Relaxed structures: MgSe2

In MgSe2, a fraction x of the Se atoms was replaced by S. Every composition used one cell of 6 atoms with 4 of these sites, and the atoms and the lattice relaxed.

MgSe2 (C2/m), relaxed in r2SCAN (our DFT code):
{"group": "C2/m", "cell": {"a": 7.227, "b": 4.179, "c": 5.487, "beta": 116.05}, "sites": [["Mg", "2a", 0, 0, 0], ["Se", "4i", 0.0801, 0.5, 0.7413]]}

MgSe2 (started in C2/m), relaxed in PBEsol (our DFT code) (doubtful: it relaxed to a cell whose proportions differ from the given one's by over 8%):
{"group": "R-3m", "cell": {"a": 4.164, "c": 14.698}, "sites": [["Mg", "3a", 0, 0, 0], ["Se", "6c", 0, 0, 0.4187]]}

MgSe2 (C2/m), relaxed in MS0 (VASP):
{"group": "C2/m", "cell": {"a": 7.239, "b": 4.181, "c": 5.477, "beta": 116.14}, "sites": [["Mg", "2a", 0, 0, 0], ["Se", "4i", 0.0805, 0.5, 0.7418]]}

MgSe2 (C2/m), relaxed in HSE03 (VASP):
{"group": "C2/m", "cell": {"a": 7.25, "b": 4.172, "c": 5.468, "beta": 116.25}, "sites": [["Mg", "2a", 0, 0, 0], ["Se", "4i", 0.081, 0.5, 0.7412]]}

Mg2Se3S (Pm), relaxed in PBEsol (our DFT code) (doubtful: it relaxed to a cell whose proportions differ from the given one's by over 8%):
{"group": "Pm", "cell": {"a": 5.363, "b": 4.012, "c": 6.865, "beta": 107.97}, "sites": [["Mg", "1a", 0.9834, 0, 0.995], ["Mg", "1b", 0.5057, 0.5, 0.5106], ["S", "1b", 0.651, 0.5, 0.9113], ["Se", "1a", 0.1553, 0, 0.4047], ["Se", "1a", 0.8477, 0, 0.5904], ["Se", "1b", 0.3569, 0.5, 0.0879]]}

Mg2Se3S (Pm), relaxed in HSE06 (our DFT code):
{"group": "Pm", "cell": {"a": 5.382, "b": 4.116, "c": 6.786, "beta": 108.81}, "sites": [["Mg", "1a", 0.9857, 0, 0.995], ["Mg", "1b", 0.5048, 0.5, 0.5104], ["S", "1b", 0.6586, 0.5, 0.9203], ["Se", "1a", 0.161, 0, 0.4157], ["Se", "1a", 0.8387, 0, 0.5806], ["Se", "1b", 0.3512, 0.5, 0.0779]]}

MgSeS (Cm), relaxed in r2SCAN (our DFT code):
{"group": "Cm", "cell": {"a": 7.031, "b": 4.061, "c": 5.299, "beta": 116.25}, "sites": [["Mg", "2a", 0.4956, 0.5, 0.9868], ["S", "2a", 0.0806, 0.5, 0.7422], ["Se", "2a", 0.4237, 0, 0.271]]}

MgSeS (Cm), relaxed in PBEsol (our DFT code) (doubtful: it relaxed to a cell whose proportions differ from the given one's by over 8%):
{"group": "Cm", "cell": {"a": 7.016, "b": 4.05, "c": 5.267, "beta": 116.35}, "sites": [["Mg", "2a", 0.4954, 0.5, 0.9861], ["S", "2a", 0.0817, 0.5, 0.7449], ["Se", "2a", 0.423, 0, 0.2689]]}

MgSeS (Cm), relaxed in LDA (VASP):
{"group": "Cm", "cell": {"a": 6.925, "b": 4.007, "c": 5.23, "beta": 116.2}, "sites": [["Mg", "2a", 0.4954, 0.5, 0.9863], ["S", "2a", 0.0814, 0.5, 0.7455], ["Se", "2a", 0.4232, 0, 0.2682]]}

MgSeS (started in Cm), relaxed in MS0 (VASP):
{"group": "R3m", "cell": {"a": 4.062, "c": 14.227}, "sites": [["Mg", "3a", 0, 0, 0.0042], ["S", "3a", 0, 0, 0.4193], ["Se", "3a", 0, 0, 0.5765]]}

MgSeS (Cm), relaxed in HSE03 (VASP):
{"group": "Cm", "cell": {"a": 7.049, "b": 4.057, "c": 5.279, "beta": 116.42}, "sites": [["Mg", "2a", 0.4958, 0.5, 0.9874], ["S", "2a", 0.0811, 0.5, 0.7415], ["Se", "2a", 0.4231, 0, 0.2711]]}

Mg2SeS3 (Pm), relaxed in PBEsol (our DFT code) (doubtful: it relaxed to a cell whose proportions differ from the given one's by over 8%):
{"group": "Pm", "cell": {"a": 5.176, "b": 3.999, "c": 6.531, "beta": 108.56}, "sites": [["Mg", "1a", 0.9946, 0, 0.9911], ["Mg", "1b", 0.5138, 0.5, 0.5052], ["S", "1a", 0.8342, 0, 0.5806], ["S", "1b", 0.3488, 0.5, 0.0771], ["S", "1b", 0.6524, 0.5, 0.9254], ["Se", "1a", 0.1563, 0, 0.4206]]}

Mg2SeS3 (Pm), relaxed in HSE06 (our DFT code):
{"group": "Pm", "cell": {"a": 5.194, "b": 4.003, "c": 6.563, "beta": 108.39}, "sites": [["Mg", "1a", 0.9946, 0, 0.9912], ["Mg", "1b", 0.5133, 0.5, 0.5054], ["S", "1a", 0.8374, 0, 0.5812], ["S", "1b", 0.3516, 0.5, 0.0768], ["S", "1b", 0.6501, 0.5, 0.9249], ["Se", "1a", 0.153, 0, 0.4204]]}

MgS2 (started in R-3m), relaxed in MS0 (VASP):
{"group": "C2/m", "cell": {"a": 6.824, "b": 3.942, "c": 5.094, "beta": 116.54}, "sites": [["Mg", "2a", 0, 0, 0], ["S", "4i", 0.0759, 0.5, 0.728]]}

MgS2 (started in R-3m), relaxed in HSE03 (VASP):
{"group": "C2/m", "cell": {"a": 6.841, "b": 3.942, "c": 5.086, "beta": 116.63}, "sites": [["Mg", "2a", 0, 0, 0], ["S", "4i", 0.0763, 0.5, 0.7276]]}

MgS2 (started in R-3m), relaxed in HSE06 (our DFT code):
{"group": "C2/m", "cell": {"a": 6.849, "b": 3.944, "c": 5.093, "beta": 116.62}, "sites": [["Mg", "2a", 0, 0, 0], ["S", "4i", 0.0766, 0.5, 0.7282]]}
